Crystal record: KInOSe (Pmm2)

The formula and the starting structure were drawn at random, so another structure may well be more stable.

We optimised the atoms and lattice with plane-wave PBEsol in VASP, keeping the symmetry. We then ran LAK (VASP) on the result. For comparison we relaxed it with the machine-learned potential MACE-MPA-0.

Computing times, on virtual CPUs of a shared server
Method | k-points | One run
PBEsol (VASP) | 10×9×5 | 2 min on 1 CPU
LAK (VASP) | 10×9×5 | 7.4 min on 1 CPU
MACE-MPA-0 | n/a | under 1 s on 1 CPU
One run is the wall time to compute the 4-atom cell from scratch, at fixed geometry with those k-points, plus any analysis of its bands, orbitals and charges, which differs between methods.

The density of states is a broadened average over interpolated bands, and can be 20% or more from the value at the Fermi level itself.

data_KInOSe
_symmetry_space_group_name_H-M 'Pmm2'
_symmetry_Int_Tables_number 25
_cell_length_a 3.584
_cell_length_b 4.18
_cell_length_c 6.824
_cell_angle_alpha 90
_cell_angle_beta 90
_cell_angle_gamma 90
loop_
_atom_site_label
_atom_site_fract_x
_atom_site_fract_y
_atom_site_fract_z
O1 0.5 0 0.8002
K1 0.5 0.5 0.5741
Se1 0 0.5 0.188
In1 0 0 0.9676

At 0 K, MACE-MPA-0 finds almost no stiffness against one strain.

Formation energy (eV/atom): PBEsol gives −1.070, MACE-MPA-0 gives −1.143
Volume per atom (Å³): PBEsol gives 25.55, MACE-MPA-0 gives 26.32
Density of states at E_F (states/eV per atom): PBEsol gives 0.15, LAK gives 0.07

It has no band gap in PBEsol, and the states at the Fermi level are mainly Se p.